Relaxed surfaces of La2O2ZnGe (P63/mmc)

Miller indices refer to the conventional cell with roughly a = 4.2 Å, c = 15.4 Å. A slab's termination, or an adsorbate's site, needn't be the most stable one. Unless it was free, the lattice is the bulk crystal's, which may come from another functional.

A (11-24) slab (12 Ge, 24 La, 24 O and 12 Zn atoms), relaxed in r2SCAN:
72
Lattice="7.1966 0 0 0 17.6376 0 0 0 26.2146" pbc="T T F"
La 6.257 2.509 8.056
La 0.94 11.328 8.056
Ge 7.041 8.458 8.225
Ge 0.156 17.277 8.225
O 1.222 3.039 8.338
O 5.975 11.858 8.338
Zn 2.107 8.121 8.677
Zn 5.09 16.94 8.677
O 6.229 4.418 9.245
O 0.968 13.237 9.245
La 1.2 5.105 9.387
La 5.997 13.924 9.387
La 2.402 1.555 9.719
La 4.795 10.374 9.719
O 4.791 2.095 9.897
O 2.405 10.914 9.897
Zn 6.075 7.267 10.124
Zn 1.122 16.086 10.124
Ge 3.658 7.325 10.285
Ge 3.539 16.144 10.285
O 2.435 3.681 10.879
O 4.761 12.5 10.879
La 4.824 4.247 11.083
La 2.373 13.066 11.083
La 6.02 0.63 11.513
La 1.176 9.449 11.513
O 1.201 1.176 11.779
O 5.995 9.995 11.779
Ge 0.013 6.375 12.144
Ge 7.184 15.194 12.144
Zn 2.436 6.384 12.187
Zn 4.761 15.203 12.187
O 6.012 2.739 12.629
O 1.184 11.558 12.629
La 1.212 3.298 12.943
La 5.985 12.117 12.943
La 4.81 8.476 13.271
La 2.386 17.295 13.271
O 4.783 0.217 13.586
O 2.414 9.036 13.586
Zn 6.034 5.39 14.028
Zn 1.163 14.209 14.028
Ge 3.611 5.399 14.07
Ge 3.585 14.218 14.07
O 2.397 1.78 14.436
O 4.8 10.598 14.436
La 4.774 2.326 14.702
La 2.422 11.145 14.702
La 1.225 7.527 15.132
La 5.971 16.346 15.132
O 6.033 8.093 15.335
O 1.163 16.912 15.335
Ge 0.059 4.449 15.93
Ge 7.137 13.268 15.93
Zn 2.476 4.507 16.09
Zn 4.72 13.326 16.09
O 6.004 0.86 16.318
O 1.193 9.679 16.318
La 1.196 1.4 16.496
La 6 10.219 16.496
La 4.798 6.669 16.828
La 2.398 15.488 16.828
O 2.63 7.356 16.97
O 4.566 16.175 16.97
Zn 5.705 3.653 17.538
Zn 1.492 12.472 17.538
O 4.82 8.735 17.877
O 2.376 17.554 17.877
Ge 3.443 3.316 17.989
Ge 3.754 12.135 17.989
La 4.538 0.447 18.159
La 2.658 9.265 18.159

A (10-11) slab (6 Ge, 12 La, 12 O and 6 Zn atoms), relaxed in r2SCAN with the first 14 atoms held:
36
Lattice="4.155 0 0 2.0775 15.968 0 0 0 27.3715" pbc="T T F"
Zn 4.155 10.287 11.91
O 2.077 5.36 12.002
Ge 4.155 2.168 12.494
La 2.077 7.687 12.54
O 4.155 13.209 12.586
La 4.155 15.536 13.124
La 2.077 12.345 13.617
La 2.077 4.226 14.202
Ge 4.155 9.746 14.247
O 2.077 14.673 14.156
O 2.077 6.554 14.74
Zn 4.155 1.627 14.832
Zn 2.077 9.476 15.416
O 4.155 4.549 15.507
Zn 4.155 3.224 7.932
Ge 2.077 2.986 8.844
O 2.077 14.058 9.423
La 4.155 0.274 9.756
La 4.155 13.115 10.166
O 4.155 15.562 10.718
Ge 2.077 10.657 10.768
La 4.155 5.083 10.858
Zn 2.077 2.453 11.255
O 4.155 7.159 11.585
La 4.155 6.916 15.96
O 2.077 12.327 16.028
Ge 2.077 1.353 16.112
La 2.077 14.724 16.582
La 4.155 11.598 16.973
O 4.155 13.826 17.31
La 4.155 3.436 17.625
Ge 2.077 9.03 17.875
O 4.155 5.861 18.147
O 2.077 3.987 18.689
Zn 4.155 8.681 19.062
La 2.077 6.132 19.244

A (0001) slab (2 Ge, 4 La, 4 O and 2 Zn atoms), relaxed in r2SCAN:
12
Lattice="4.155 0 0 -2.0775 3.5983 0 0 0 29.4172" pbc="T T F"
O 2.077 1.199 7.987
La 0 2.399 8.481
Zn 2.077 1.199 10.733
Ge 0 0 10.849
La 0 2.399 13.212
O 2.077 1.199 13.826
O 0 2.399 15.592
La 2.077 1.199 16.205
Ge 0 0 18.568
Zn 0 2.399 18.685
La 2.077 1.199 20.936
O 0 2.399 21.43

A (11-20) slab (10 Ge, 20 La, 20 O and 10 Zn atoms), relaxed in r2SCAN:
60
Lattice="7.1966 0 0 0 15.5573 0 0 0 23.95" pbc="T T F"
Ge 3.975 3.889 7.441
Ge 3.222 11.668 7.441
Zn 1.687 3.889 7.926
Zn 5.51 11.668 7.926
La 6.071 1.443 8.01
La 6.071 6.336 8.01
La 1.126 9.222 8.01
La 1.126 14.114 8.01
O 1.094 0.839 8.113
O 1.094 6.94 8.113
O 6.103 8.617 8.113
O 6.103 14.719 8.113
Ge 0.024 3.889 9.817
Zn 4.719 3.889 9.779
Zn 2.478 11.668 9.779
Ge 7.173 11.668 9.817
O 4.807 0.919 9.949
La 2.415 1.493 9.916
La 2.415 6.285 9.916
O 4.807 6.859 9.949
O 2.39 8.698 9.949
La 4.782 9.272 9.916
La 4.782 14.064 9.916
O 2.39 14.638 9.949
O 1.194 0.894 11.975
La 6.016 1.506 11.975
Zn 1.245 3.889 11.975
Ge 3.661 3.889 11.975
La 6.016 6.272 11.975
O 1.194 6.885 11.975
O 6.003 8.673 11.975
La 1.181 9.285 11.975
Ge 3.536 11.668 11.975
Zn 5.951 11.668 11.975
La 1.181 14.051 11.975
O 6.003 14.663 11.975
O 4.807 0.919 14.001
La 2.415 1.493 14.034
La 2.415 6.285 14.034
O 4.807 6.859 14.001
O 2.39 8.698 14.001
La 4.782 9.272 14.034
La 4.782 14.064 14.034
O 2.39 14.638 14.001
Ge 0.024 3.889 14.133
Ge 7.173 11.668 14.133
Zn 4.719 3.889 14.171
Zn 2.478 11.668 14.171
O 1.094 0.839 15.837
O 1.094 6.94 15.837
O 6.103 8.617 15.837
O 6.103 14.719 15.837
La 6.071 1.443 15.94
La 6.071 6.336 15.94
La 1.126 9.222 15.94
La 1.126 14.114 15.94
Zn 1.687 3.889 16.024
Zn 5.51 11.668 16.024
Ge 3.975 3.889 16.509
Ge 3.222 11.668 16.509

A (10-12) slab (8 Ge, 16 La, 16 O and 8 Zn atoms), relaxed in r2SCAN:
48
Lattice="4.155 0 0 0 17.1412 0 0 0 27.7846" pbc="T T F"
Zn 0 2.433 7.78
La 2.077 4.949 8.046
O 0 14.265 8.465
Ge 2.077 1.871 8.869
Ge 0 10.654 8.975
La 2.077 13.227 8.989
O 2.077 6.893 9.106
O 0 4.99 9.165
La 0 16.346 9.277
Zn 2.077 9.974 9.878
La 0 7.336 10.102
O 2.077 15.457 10.084
La 0 3.595 11.146
Zn 2.077 0.961 11.166
O 2.077 12.823 11.4
O 0 5.783 12.093
La 0 11.76 12.134
Ge 2.077 9.075 12.173
Ge 0 0.504 12.311
O 2.077 3.681 12.436
La 2.077 14.941 12.453
O 0 13.929 13.223
Zn 0 8.553 13.265
La 2.077 5.892 13.376
La 2.077 2.185 14.409
Zn 0 16.665 14.52
O 0 11.289 14.562
O 2.077 4.396 15.349
La 2.077 10.277 15.332
Ge 0 7.573 15.474
Ge 2.077 16.143 15.611
O 0 2.294 15.692
La 0 13.458 15.651
O 2.077 12.395 16.385
La 0 4.482 16.639
Zn 2.077 7.116 16.619
La 0 0.741 17.682
O 2.077 9.761 17.701
Zn 2.077 15.244 17.907
La 0 8.872 18.508
O 0 3.087 18.62
O 2.077 1.184 18.679
La 2.077 11.991 18.796
Ge 0 14.564 18.81
Ge 2.077 6.206 18.916
O 0 10.953 19.319
La 2.077 3.128 19.738
Zn 0 5.644 20.004

A (21-32) slab (16 Ge, 32 La, 32 O and 16 Zn atoms), relaxed in r2SCAN:
96
Lattice="10.9931 0 0 -3.1409 15.7933 0 0 0 25.9809" pbc="T T F"
Ge 7.594 3.619 7.935
Zn 5.283 3.535 8
Ge -0.16 11.671 7.976
La 2.595 6.178 8.051
O 6.293 14.569 8.148
La 9.48 1.02 8.466
O 2.514 8.34 8.533
La -2.492 13.852 8.452
O 4.662 6.696 8.659
Zn 1.973 11.42 8.829
O 0.613 0.334 8.938
La 4.696 8.98 9.015
Zn 0.942 3.369 9.22
Ge 3.304 3.343 9.402
La 9.463 5.815 9.368
Ge 7.015 11.245 9.51
O 0.89 6.244 9.636
La 4.759 13.659 9.651
O 2.554 14.415 9.75
La 5.592 0.833 9.869
Zn -1.528 11.105 9.909
O -1.41 7.968 9.952
O 7.964 0.309 10.093
La 0.773 8.719 10.084
Zn 7.823 3.172 10.365
La 5.551 5.654 10.548
O -1.585 14.091 10.673
Ge 10.232 3.17 10.934
La 0.776 13.475 10.941
La 1.565 0.662 11.033
O 5.53 8.036 11.006
Ge 3.183 10.983 10.969
O 7.853 6.093 11.08
O 3.886 0.071 11.39
Zn 5.594 10.973 11.443
La 7.915 8.547 11.46
Zn 3.905 2.962 11.798
La 1.605 5.406 11.898
O 5.497 13.888 11.959
Ge 6.305 2.85 12.234
O 1.576 7.736 12.266
Ge -0.83 10.76 12.305
La 7.862 13.196 12.272
La 8.674 0.44 12.404
O 3.94 5.932 12.373
Zn 1.52 10.708 12.738
O 7.846 15.58 12.696
La 3.92 8.29 12.805
Zn 0.05 2.743 13.243
La 8.644 5.161 13.176
O 1.576 13.664 13.285
O 8.623 7.519 13.608
La 3.89 13.011 13.577
La 4.701 0.255 13.709
Ge 2.4 2.691 13.676
O -0.006 5.715 13.715
Ge 6.259 10.601 13.747
O 3.926 15.356 14.022
La -0.035 8.045 14.083
Zn 8.658 10.489 14.183
Zn 6.969 2.478 14.537
La 4.648 4.904 14.52
O -2.315 13.38 14.591
O 4.71 7.358 14.901
La 0.005 12.789 14.948
Ge 9.381 2.468 15.012
O 7.034 5.415 14.975
Ge 2.331 10.281 15.047
La -2.346 15.769 15.039
O 0.014 15.153 15.308
La 7.013 7.797 15.433
Zn 4.741 10.279 15.616
La 0.797 4.732 15.897
O 4.6 13.142 15.888
O 2.98 5.482 16.029
Zn 3.098 2.346 16.071
La 6.972 12.618 16.111
O 6.869 14.829 16.231
O 0.68 7.207 16.345
La 4.664 15.586 16.33
Ge 5.549 2.206 16.471
La 3.1 7.636 16.613
Ge -1.733 10.107 16.578
Zn 0.628 10.082 16.761
La 7.868 4.471 16.966
O 0.958 13.117 17.043
Zn -0.402 2.031 17.152
O 7.901 6.755 17.321
O -0.944 5.111 17.447
La 3.083 12.431 17.514
La 0.921 15.392 17.529
O 3.129 14.675 17.833
La -1.025 7.273 17.93
Ge 1.731 1.779 18.004
Ge 4.97 9.832 18.046
Zn 7.28 9.916 17.98

A (11-25) slab (12 Ge, 24 La, 24 O and 12 Zn atoms), relaxed in r2SCAN:
72
Lattice="7.1966 0 0 3.5983 18.7064 0 0 0 25.9434" pbc="T T F"
Ge 7.049 7.515 7.938
La 8.122 10.406 8.049
Zn 2.134 7.174 8.348
O 5.962 10.9 8.38
Ge 7.303 16.215 8.719
La 1.096 4.146 8.833
La 2.496 0.382 8.861
O 6.716 2.762 8.984
Zn 5.052 15.874 9.198
O 8.144 12.172 9.436
O 4.485 0.764 9.562
La 4.783 9.303 9.61
La 5.984 12.86 9.632
Ge 3.69 6.192 9.847
Zn 6.081 6.224 9.761
O 2.396 9.811 9.841
O 2.426 2.561 9.897
La 4.901 2.947 10.333
La 9.574 18.058 10.516
Zn 8.285 14.951 10.572
Ge 3.502 14.971 10.744
O 4.823 18.637 10.717
O 4.74 11.293 10.983
La 2.362 11.855 11.236
La 8.378 8.213 11.306
Zn 2.473 5.079 11.645
Ge 7.233 5.106 11.635
O 6.001 8.728 11.622
O 6.088 1.355 11.889
La 1.203 1.952 12.031
La 6.014 16.988 12.144
Ge 7.163 13.881 12.518
O 8.399 17.479 12.515
O 8.373 10.199 12.627
Zn 4.745 13.896 12.556
La 4.815 7.075 12.961
La 5.98 10.727 12.983
O 2.422 7.602 13.317
O 2.396 0.322 13.429
Ge 3.632 3.921 13.425
Zn 6.05 3.905 13.387
La 4.781 0.814 13.799
La 9.592 15.85 13.913
O 4.707 16.446 14.054
O 4.794 9.073 14.321
Ge 3.562 12.695 14.309
Zn 8.322 12.723 14.298
La 2.417 9.588 14.638
La 1.237 5.947 14.707
O 6.055 6.508 14.961
Ge 7.293 2.83 15.199
O 9.571 17.871 15.226
Zn 2.51 2.85 15.371
La 4.819 18.45 15.427
La 5.894 14.855 15.61
O 8.369 15.241 16.047
O 8.399 7.991 16.103
Ge 7.105 11.61 16.096
Zn 4.714 11.578 16.183
La 4.811 4.942 16.311
La 6.012 8.498 16.334
O 6.31 17.038 16.381
O 2.651 5.63 16.507
Zn 5.743 1.927 16.745
O 4.079 15.039 16.959
La 9.699 13.656 17.11
La 8.299 17.419 17.082
Ge 3.492 1.587 17.224
O 4.833 6.901 17.564
Zn 8.661 10.628 17.596
La 2.673 7.396 17.894
Ge 3.746 10.287 18.005

A (11-22) slab (12 Ge, 24 La, 24 O and 12 Zn atoms), relaxed in r2SCAN:
72
Lattice="7.1966 0 0 0 16.1026 0 0 0 28.4563" pbc="T T F"
La 0.934 13.007 8.045
O 5.97 13.611 8.187
O 0.977 15.143 8.757
La 5.991 15.849 8.794
Ge 3.927 2.22 8.887
Ge 7.034 10.272 8.884
Zn 1.637 2.153 9.341
Zn 2.097 9.996 9.382
La 4.812 12.437 9.873
O 2.427 13.027 9.912
La 6.053 4.461 10.057
O 1.078 4.987 10.331
O 4.803 14.786 10.517
La 2.405 15.355 10.58
O 6.103 6.644 10.743
La 1.119 7.234 10.769
Zn 6.041 9.497 10.985
Zn 4.708 1.641 11.144
Ge 7.196 1.63 11.126
Ge 3.63 9.643 11.148
La 1.187 11.942 11.837
La 2.425 3.945 11.904
O 6.006 12.544 11.97
O 4.823 4.471 12.071
O 1.211 14.262 12.426
O 2.428 6.25 12.56
La 6.012 14.86 12.626
La 4.812 6.844 12.66
Zn 1.222 1.084 13.17
Ge 3.63 1.075 13.245
Zn 2.415 9.114 13.205
Ge 7.188 9.109 13.17
La 4.801 11.408 13.774
La 6.022 3.393 13.896
O 2.418 12.02 13.94
O 1.205 3.983 14.05
O 4.803 13.739 14.407
O 6.016 5.702 14.516
La 2.423 14.328 14.56
La 1.202 6.313 14.682
Ge 0.031 0.544 15.211
Zn 4.82 0.535 15.286
Ge 3.589 8.612 15.286
Zn 6.013 8.607 15.251
La 2.413 2.861 15.831
La 1.214 10.877 15.796
O 6.026 11.471 15.896
O 4.81 3.459 16.031
O 1.224 13.25 16.385
O 2.407 5.177 16.486
La 4.786 5.779 16.62
La 6.024 13.777 16.552
Ge 0.031 8.078 17.308
Zn 1.11 16.08 17.313
Ge 3.597 16.091 17.33
Zn 2.443 8.224 17.472
La 4.717 10.487 17.688
O 2.504 11.077 17.714
La 6.003 2.366 17.877
O 1.205 2.935 17.939
O 4.676 12.734 18.125
La 2.454 13.26 18.399
O 6.025 4.694 18.545
La 1.214 5.284 18.584
Zn 5.695 7.726 19.074
Zn 5.236 15.568 19.115
Ge 3.436 7.449 19.573
Ge 0.329 15.501 19.57
La 2.393 1.872 19.662
O 4.575 2.578 19.7
O 2.371 4.11 20.269
La 4.532 4.714 20.411

A (10-13) slab (8 Ge, 16 La, 16 O and 8 Zn atoms), relaxed in r2SCAN with the first 19 atoms held:
48
Lattice="4.155 0 0 2.0775 18.9357 0 0 0 28.7118" pbc="T T F"
O 2.077 14.197 12.023
O 2.077 2.241 12.486
O 4.155 4.387 12.516
O 2.077 11.367 12.979
Ge 2.077 7.535 13.24
La 4.155 10.183 13.617
Zn 2.077 16.661 13.733
La 2.077 4.203 13.848
La 2.077 0.373 14.11
Zn 4.155 6.851 14.225
La 2.077 13.329 14.341
Ge 4.155 15.977 14.718
O 4.155 12.145 14.979
O 4.155 0.189 15.442
O 2.077 2.336 15.472
O 4.155 9.315 15.935
Ge 4.155 5.484 16.196
La 2.077 8.131 16.574
Zn 4.155 14.61 16.689
La 2.077 4.27 8.431
Ge 2.077 1.206 8.563
Zn 4.155 0.066 8.924
O 4.155 4.068 9.391
O 2.077 5.888 9.872
Ge 4.155 9.594 10.251
O 4.155 13.283 10.314
Zn 4.155 18.612 10.537
La 2.077 12.171 10.666
La 4.155 6.256 10.9
Zn 2.077 8.856 11.142
La 4.155 2.386 11.213
La 4.155 15.21 11.46
Ge 2.077 17.979 11.674
La 4.155 2.163 16.787
La 2.077 17.235 17.094
Zn 2.077 4.746 17.218
La 4.155 11.397 17.217
Ge 2.077 13.727 17.615
O 2.077 10.005 18.078
O 4.155 17.472 18.174
O 4.155 0.444 18.425
O 2.077 7.163 18.844
Ge 2.077 3.48 19.341
La 4.155 6.037 19.382
La 2.077 0.266 19.573
La 2.077 9.065 20.129
Zn 4.155 2.605 20.37
O 4.155 8.173 20.556

A (21-33) slab (16 Ge, 32 La, 32 O and 16 Zn atoms), relaxed in r2SCAN with the first 37 atoms held:
96
Lattice="10.9931 0 0 0.7852 16.0834 0 0 0 26.7191" pbc="T T F"
O 7.852 14.989 11.341
O 10.993 5.053 11.547
O 8.637 6.89 11.56
O 1.57 13.037 11.767
Ge 6.282 9.906 11.883
Zn 7.067 1.807 12.102
La 3.926 12.334 12.051
La 10.993 7.364 12.153
La 4.711 4.234 12.27
Zn 8.637 9.791 12.321
La 1.57 15.348 12.373
Ge 9.423 1.692 12.541
O 3.926 14.644 12.657
O 7.067 4.708 12.863
O 4.711 6.545 12.876
O 8.637 12.692 13.082
Ge 2.356 9.561 13.198
Zn 3.141 1.462 13.418
La 10.993 11.988 13.366
La 7.067 7.019 13.469
La 0.785 3.889 13.586
Zn 4.711 9.446 13.637
La 8.637 15.003 13.688
Ge 5.497 1.347 13.856
O 10.993 14.299 13.972
O 3.141 4.363 14.178
O 0.785 6.2 14.192
O 4.711 12.347 14.398
Ge 9.423 9.216 14.514
Zn 10.208 1.117 14.733
La 7.067 11.643 14.682
La 3.141 6.674 14.784
La 7.852 3.544 14.901
Zn 0.785 9.101 14.952
La 4.711 14.658 15.004
Ge 1.57 1.002 15.172
O 7.067 13.954 15.288
O 2.299 14.06 8.038
Zn 8.315 2.699 8.32
Ge 10.631 2.788 8.272
La 4.4 13.346 8.314
La 1.535 0.208 8.58
La 5.66 5.314 8.553
Ge 3.033 10.717 9.049
O 4.435 15.517 9.007
O 7.729 5.76 9.164
O 5.59 7.447 9.206
Zn 3.993 2.433 9.378
O 9.506 13.74 9.427
La 0.732 12.952 9.464
Ge 6.364 2.364 9.73
La 7.792 8.023 9.709
La 1.577 4.883 9.82
Zn 5.243 10.417 9.762
La 9.462 15.94 9.897
O 0.795 15.37 10.106
O 3.991 5.274 10.175
Ge 10.089 10.23 10.39
O 5.538 13.318 10.433
O 1.704 6.993 10.567
Zn 10.909 2.161 10.668
La 3.884 7.693 10.834
La 7.927 12.649 10.767
Zn 1.495 10.029 10.868
La 8.654 4.586 10.975
La 5.506 15.657 11.072
Ge 2.346 2.093 11.163
O 10.212 3.991 15.411
O 7.897 5.923 15.442
O 0.74 11.951 15.639
Ge 5.56 8.843 15.836
La 3.059 11.415 15.821
La 10.169 6.359 16.067
Zn 6.272 0.833 16.202
La 3.987 3.23 16.245
O 2.971 13.611 16.186
La 0.759 14.337 16.291
O 6.163 3.974 16.439
Zn 7.93 8.846 16.502
Ge 8.718 0.668 16.606
O 8.035 11.811 16.776
O 3.852 5.642 16.912
La 6.305 6.083 17.194
La 10.124 11.088 17.215
Zn 2.737 0.501 17.321
La 11.057 2.895 17.314
Ge 1.486 8.595 17.37
Zn 3.829 8.65 17.426
La 7.991 14.033 17.461
O 10.194 13.311 17.679
O 11.145 5.138 17.811
O 2.25 3.449 17.853
Ge 4.896 0.135 18.086
La 2.176 5.589 18.502
Ge 8.238 7.94 18.764
Zn 10.519 8.205 18.764

A (11-23) slab (12 Ge, 24 La, 24 O and 12 Zn atoms), relaxed in r2SCAN with the first 30 atoms held:
72
Lattice="7.1966 0 0 3.5983 16.7593 0 0 0 27.3615" pbc="T T F"
O 2.399 4.957 11.601
La 8.396 10.732 11.677
La 4.798 5.522 11.828
Zn 4.798 16.507 11.752
Ge 7.197 16.507 11.752
O 5.997 11.298 11.903
La 5.997 1.967 12.641
O 8.396 12.95 12.565
Zn 2.399 7.741 12.716
Ge 7.197 7.741 12.716
La 5.997 13.515 12.792
O 1.199 2.532 12.868
O 5.997 4.184 13.53
La 4.798 9.96 13.605
Ge 3.598 15.734 13.681
Zn 8.396 15.734 13.681
La 1.199 4.749 13.756
O 2.399 10.525 13.832
O 4.798 12.177 14.494
La 2.399 1.194 14.57
Ge 3.598 6.968 14.645
Zn 5.997 6.968 14.645
La 9.596 12.743 14.72
O 4.798 1.759 14.796
O 2.399 3.411 15.458
La 8.396 9.187 15.534
Zn 4.798 14.962 15.609
Ge 7.197 14.962 15.609
La 4.798 3.977 15.684
O 5.997 9.752 15.76
Ge 3.78 1.49 7.631
Zn 1.529 1.082 8.028
La 8.136 12.208 8.044
O 5.98 12.774 8.263
Ge 7.043 9.389 8.59
La 6.039 3.433 8.977
Zn 2.111 9.067 9.045
O 8.164 14.234 9.034
La 6.012 14.943 9.072
O 1.035 3.975 9.293
Zn 4.725 0.432 9.596
Ge 7.16 0.48 9.774
La 4.805 11.442 9.808
O 6.081 5.541 9.928
O 9.613 12.01 9.918
La 8.281 6.141 9.992
Zn 6.054 8.415 10.604
La 2.406 2.729 10.703
O 4.777 13.685 10.723
Ge 3.638 8.528 10.769
La 9.587 14.27 10.858
O 4.803 3.238 10.989
O 8.397 11.493 16.447
La 5.992 0.428 16.475
Ge 7.238 6.205 16.641
La 5.991 12.011 16.632
O 1.193 0.989 16.656
Zn 2.466 6.267 16.742
La 4.749 8.517 17.335
O 6.016 2.665 17.442
O 2.581 9.237 17.4
La 1.211 3.248 17.56
Zn 8.512 14.261 17.587
Ge 3.725 14.143 17.69
O 4.772 10.709 18.153
La 5.987 16.471 18.232
O 4.571 0.401 18.338
La 2.621 11.275 18.347
Zn 5.722 5.592 18.358
Ge 3.442 5.282 18.778
O 2.374 1.869 19.092
La 4.532 2.449 19.293

A (21-33) slab (16 Ge, 32 La, 32 O and 16 Zn atoms), relaxed in r2SCAN with the first 38 atoms held:
96
Lattice="10.9931 0 0 0.7852 16.0834 0 0 0 26.5511" pbc="T T F"
Ge 2.356 2.037 11.225
O 7.852 14.989 11.341
O 10.993 5.053 11.547
O 8.637 6.89 11.56
O 1.57 13.037 11.767
Ge 6.282 9.906 11.883
Zn 7.067 1.807 12.102
La 3.926 12.334 12.051
La 10.993 7.364 12.153
La 4.711 4.234 12.27
Zn 8.637 9.791 12.321
La 1.57 15.348 12.373
Ge 9.423 1.692 12.541
O 3.926 14.644 12.657
O 7.067 4.708 12.863
O 4.711 6.545 12.876
O 8.637 12.692 13.082
Ge 2.356 9.561 13.198
Zn 3.141 1.462 13.418
La 10.993 11.988 13.366
La 7.067 7.019 13.469
La 0.785 3.889 13.586
Zn 4.711 9.446 13.637
La 8.637 15.003 13.688
Ge 5.497 1.347 13.856
O 10.993 14.299 13.972
O 3.141 4.363 14.178
O 0.785 6.2 14.192
O 4.711 12.347 14.398
Ge 9.423 9.216 14.514
Zn 10.208 1.117 14.733
La 7.067 11.643 14.682
La 3.141 6.674 14.784
La 7.852 3.544 14.901
Zn 0.785 9.101 14.952
La 4.711 14.658 15.004
Ge 1.57 1.002 15.172
O 7.067 13.954 15.288
Ge 6.967 11.172 7.642
O 2.372 14.026 8.04
Zn 8.374 2.684 8.307
Ge 10.691 2.783 8.279
La 4.574 13.293 8.3
Zn 9.084 10.648 8.443
La 1.613 0.148 8.544
La 5.65 5.28 8.533
O 4.524 15.527 8.979
O 7.709 5.72 9.149
O 5.571 7.4 9.21
Ge 3.187 10.711 9.25
Zn 4.042 2.364 9.493
Zn 5.577 10.425 9.514
La 0.833 12.961 9.457
La 7.747 7.998 9.642
O 9.622 13.733 9.552
Ge 6.412 2.369 9.723
La 1.592 4.883 9.845
La 9.505 15.916 9.904
O 0.869 15.388 10.098
O 3.984 5.238 10.165
Ge 10.226 10.172 10.511
O 5.52 13.34 10.516
O 1.717 6.994 10.592
Zn 10.933 2.136 10.659
La 7.884 12.67 10.725
La 3.909 7.732 10.817
Zn 1.6 10.037 10.875
La 8.657 4.592 10.966
La 5.513 15.642 11.081
O 10.209 4.03 15.417
O 7.88 5.944 15.513
O 0.724 11.936 15.639
La 3.062 11.402 15.807
Ge 5.528 8.837 15.908
La 10.204 6.402 16.061
Zn 6.271 0.839 16.202
La 3.936 3.219 16.236
O 2.961 13.602 16.185
La 0.758 14.338 16.286
O 6.124 3.999 16.413
Zn 7.911 8.779 16.487
Ge 8.718 0.675 16.62
O 8.039 11.779 16.8
O 3.871 5.653 16.933
La 6.217 6.054 17.162
La 10.16 11.054 17.177
Zn 2.745 0.435 17.306
La 11 2.911 17.31
Ge 1.319 8.539 17.373
Zn 3.666 8.603 17.376
La 8.006 14.019 17.453
O 10.203 13.279 17.679
O 2.165 3.553 17.774
O 10.968 5.173 17.92
Ge 4.904 0.143 18.119
La 2.07 5.659 18.476
